Relaxed structures from a DFT study of WO adsorbed on W(110)

They can include metastable forms and reference structures, such as a clean host or a free molecule. Learned potentials proposed many of the starting structures, and made any amorphous part.

A slab (OW65), relaxed in rev-vdW-DF2 with the first 32 atoms held:
66
Lattice="10.9878 0 0 -3.6626 10.3594 0 0 0 22.5" pbc="T T F"
W 0 0 6
W 2.747 0 6
W 5.494 0 6
W 8.241 0 6
W -0.916 2.59 6
W 1.831 2.59 6
W 4.578 2.59 6
W 7.325 2.59 6
W -1.831 5.18 6
W 0.916 5.18 6
W 3.663 5.18 6
W 6.41 5.18 6
W -2.747 7.769 6
W 0 7.769 6
W 2.747 7.769 6
W 5.494 7.769 6
W 0.916 1.295 8.243
W 3.663 1.295 8.243
W 6.41 1.295 8.243
W 9.156 1.295 8.243
W 0 3.885 8.243
W 2.747 3.885 8.243
W 5.494 3.885 8.243
W 8.241 3.885 8.243
W -0.916 6.475 8.243
W 1.831 6.475 8.243
W 4.578 6.475 8.243
W 7.325 6.475 8.243
W -1.831 9.064 8.243
W 0.916 9.064 8.243
W 3.663 9.064 8.243
W 6.41 9.064 8.243
W 2.755 0.004 10.488
W 5.505 0.028 10.453
W -0.911 2.584 10.494
W 1.833 2.588 10.488
W 4.571 2.599 10.489
W 7.321 2.592 10.496
W 0.907 5.181 10.496
W 3.639 5.196 10.502
W 6.398 5.183 10.489
W 9.134 5.159 10.453
W 0.014 7.759 10.481
W 2.743 7.776 10.496
W 5.496 7.768 10.488
W 8.239 7.76 10.489
W -3.655 10.353 10.496
W 4.585 10.356 10.494
W 6.404 1.294 12.638
W -0.005 3.864 12.646
W 8.239 3.89 12.638
W 3.679 9.075 12.646
W 0.915 1.274 12.666
W 3.64 1.308 12.663
W 9.153 1.297 12.662
W 2.737 3.883 12.656
W 5.487 3.889 12.652
W -0.947 6.45 12.667
W 4.576 6.484 12.656
W 7.305 6.491 12.663
W -1.812 9.05 12.714
W 0.928 9.102 12.668
W 6.428 9.071 12.666
W 1.849 6.461 12.876
W 0.041 7.739 14.611
O 1.534 6.684 14.854

A slab (OW65), relaxed in rev-vdW-DF2 with the first 32 atoms held:
66
Lattice="10.9878 0 0 -3.6626 10.3594 0 0 0 22.5" pbc="T T F"
W 0 0 6
W 2.747 0 6
W 5.494 0 6
W 8.241 0 6
W -0.916 2.59 6
W 1.831 2.59 6
W 4.578 2.59 6
W 7.325 2.59 6
W -1.831 5.18 6
W 0.916 5.18 6
W 3.663 5.18 6
W 6.41 5.18 6
W -2.747 7.769 6
W 0 7.769 6
W 2.747 7.769 6
W 5.494 7.769 6
W 0.916 1.295 8.243
W 3.663 1.295 8.243
W 6.41 1.295 8.243
W 9.156 1.295 8.243
W 0 3.885 8.243
W 2.747 3.885 8.243
W 5.494 3.885 8.243
W 8.241 3.885 8.243
W -0.916 6.475 8.243
W 1.831 6.475 8.243
W 4.578 6.475 8.243
W 7.325 6.475 8.243
W -1.831 9.064 8.243
W 0.916 9.064 8.243
W 3.663 9.064 8.243
W 6.41 9.064 8.243
W 0.005 0 10.494
W 2.769 0.005 10.486
W 5.491 0.026 10.474
W -0.911 2.59 10.49
W 1.85 2.577 10.51
W 4.58 2.602 10.479
W 7.332 2.595 10.493
W -1.827 5.178 10.498
W 0.916 5.179 10.492
W 3.657 5.181 10.493
W 6.405 5.175 10.495
W 8.215 7.75 10.451
W -0.02 7.757 10.485
W 2.744 7.768 10.484
W 5.487 7.771 10.486
W 4.582 10.357 10.481
W 6.405 1.297 12.623
W 5.486 3.885 12.65
W 7.321 6.487 12.64
W 0.865 1.295 12.66
W 9.158 1.298 12.658
W 0.003 3.887 12.666
W 2.748 3.894 12.656
W 8.246 3.893 12.657
W -0.909 6.475 12.682
W 1.834 6.473 12.678
W 4.573 6.476 12.66
W -1.882 9.03 12.67
W 0.996 9.043 12.67
W 3.695 9.059 12.663
W 6.375 9.071 12.668
W 3.646 1.3 12.856
W -0.428 9.524 14.65
O 3.504 0.987 14.835

A slab (OW65), relaxed in rev-vdW-DF2 with the first 32 atoms held:
66
Lattice="10.9878 0 0 -3.6626 10.3594 0 0 0 22.5" pbc="T T F"
W 0 0 6
W 2.747 0 6
W 5.494 0 6
W 8.241 0 6
W -0.916 2.59 6
W 1.831 2.59 6
W 4.578 2.59 6
W 7.325 2.59 6
W -1.831 5.18 6
W 0.916 5.18 6
W 3.663 5.18 6
W 6.41 5.18 6
W -2.747 7.769 6
W 0 7.769 6
W 2.747 7.769 6
W 5.494 7.769 6
W 0.916 1.295 8.243
W 3.663 1.295 8.243
W 6.41 1.295 8.243
W 9.156 1.295 8.243
W 0 3.885 8.243
W 2.747 3.885 8.243
W 5.494 3.885 8.243
W 8.241 3.885 8.243
W -0.916 6.475 8.243
W 1.831 6.475 8.243
W 4.578 6.475 8.243
W 7.325 6.475 8.243
W -1.831 9.064 8.243
W 0.916 9.064 8.243
W 3.663 9.064 8.243
W 6.41 9.064 8.243
W 7.341 2.63 10.449
W 8.252 0.002 10.48
W -0.904 2.586 10.488
W 1.842 2.582 10.493
W 4.585 2.594 10.513
W -1.833 5.182 10.496
W 0.918 5.172 10.487
W 3.668 5.182 10.499
W 6.393 5.19 10.493
W -0.021 7.748 10.46
W 2.736 7.766 10.495
W 5.477 7.776 10.504
W 8.226 7.772 10.495
W -3.662 10.357 10.489
W -0.919 10.357 10.491
W 1.834 10.357 10.47
W 6.506 1.306 12.6
W 9.185 1.283 12.649
W 8.247 3.889 12.624
W -0.923 6.492 12.63
W 0.952 1.306 12.665
W -0.01 3.889 12.661
W 2.678 3.921 12.65
W 4.577 6.449 12.674
W 1.839 6.487 12.672
W 7.3 6.462 12.659
W -1.857 9.081 12.662
W 0.894 9.057 12.671
W 6.395 9.061 12.671
W 3.644 1.316 12.763
W 5.455 3.85 12.752
W 3.647 9.071 12.78
O 5.176 2.12 14.045
W 1.981 10.329 14.485

A slab (OW65), relaxed in rev-vdW-DF2 with the first 32 atoms held:
66
Lattice="10.9878 0 0 -3.6626 10.3594 0 0 0 22.5" pbc="T T F"
W 0 0 6
W 2.747 0 6
W 5.494 0 6
W 8.241 0 6
W -0.916 2.59 6
W 1.831 2.59 6
W 4.578 2.59 6
W 7.325 2.59 6
W -1.831 5.18 6
W 0.916 5.18 6
W 3.663 5.18 6
W 6.41 5.18 6
W -2.747 7.769 6
W 0 7.769 6
W 2.747 7.769 6
W 5.494 7.769 6
W 0.916 1.295 8.243
W 3.663 1.295 8.243
W 6.41 1.295 8.243
W 9.156 1.295 8.243
W 0 3.885 8.243
W 2.747 3.885 8.243
W 5.494 3.885 8.243
W 8.241 3.885 8.243
W -0.916 6.475 8.243
W 1.831 6.475 8.243
W 4.578 6.475 8.243
W 7.325 6.475 8.243
W -1.831 9.064 8.243
W 0.916 9.064 8.243
W 3.663 9.064 8.243
W 6.41 9.064 8.243
W 5.48 0.01 10.497
W 8.229 0.003 10.491
W 1.831 2.59 10.479
W 4.585 2.593 10.49
W 7.326 2.59 10.49
W 10.067 2.584 10.49
W -1.817 5.17 10.497
W 0.917 5.187 10.49
W 3.676 5.198 10.463
W 6.42 5.177 10.492
W -2.741 7.759 10.491
W 0 7.77 10.49
W 2.741 7.779 10.492
W 5.493 7.769 10.491
W 7.309 10.337 10.459
W -0.92 10.353 10.49
W 0.866 1.224 12.638
W 2.809 3.973 12.633
W 4.581 6.479 12.638
W 6.408 9.062 12.633
W 6.394 1.294 12.665
W 9.122 1.3 12.662
W 5.534 3.878 12.665
W 8.259 3.885 12.666
W -0.911 6.459 12.665
W 1.811 6.51 12.665
W 7.33 6.471 12.657
W -1.815 9.033 12.662
W 0.91 9.082 12.666
W 3.658 9.068 12.657
W 3.624 1.326 12.754
W 0.043 3.858 12.754
W 1.827 2.583 14.586
O 1.69 2.388 16.301

A slab (OW65), relaxed in rev-vdW-DF2 with the first 32 atoms held:
66
Lattice="10.9878 0 0 -3.6626 10.3594 0 0 0 22.5" pbc="T T F"
W 0 0 6
W 2.747 0 6
W 5.494 0 6
W 8.241 0 6
W -0.916 2.59 6
W 1.831 2.59 6
W 4.578 2.59 6
W 7.325 2.59 6
W -1.831 5.18 6
W 0.916 5.18 6
W 3.663 5.18 6
W 6.41 5.18 6
W -2.747 7.769 6
W 0 7.769 6
W 2.747 7.769 6
W 5.494 7.769 6
W 0.916 1.295 8.243
W 3.663 1.295 8.243
W 6.41 1.295 8.243
W 9.156 1.295 8.243
W 0 3.885 8.243
W 2.747 3.885 8.243
W 5.494 3.885 8.243
W 8.241 3.885 8.243
W -0.916 6.475 8.243
W 1.831 6.475 8.243
W 4.578 6.475 8.243
W 7.325 6.475 8.243
W -1.831 9.064 8.243
W 0.916 9.064 8.243
W 3.663 9.064 8.243
W 6.41 9.064 8.243
W 6.431 5.214 10.441
W 8.23 0.008 10.497
W 10.98 0.009 10.5
W 1.836 2.589 10.517
W 4.569 2.582 10.481
W 7.324 2.602 10.487
W 10.066 2.591 10.487
W -1.821 5.18 10.489
W 0.929 5.17 10.495
W 3.665 5.18 10.497
W -2.745 7.774 10.496
W 0.006 7.761 10.492
W 2.747 7.768 10.489
W 5.486 7.782 10.493
W -0.933 10.338 10.464
W 1.82 10.351 10.487
W 5.532 3.942 12.632
W 7.317 6.474 12.629
W -1.833 9.053 12.639
W 3.671 1.245 12.672
W 0.863 1.284 12.659
W 6.422 1.274 12.745
W 9.141 1.294 12.677
W -0.018 3.883 12.659
W 8.257 3.871 12.668
W 1.836 6.44 12.664
W -0.918 6.469 12.658
W 4.559 6.503 12.662
W 0.921 9.059 12.651
W 3.656 9.058 12.675
W 6.406 9.065 12.663
W 2.715 3.89 12.789
O 2.971 2.493 14.316
W 4.935 2.531 14.532
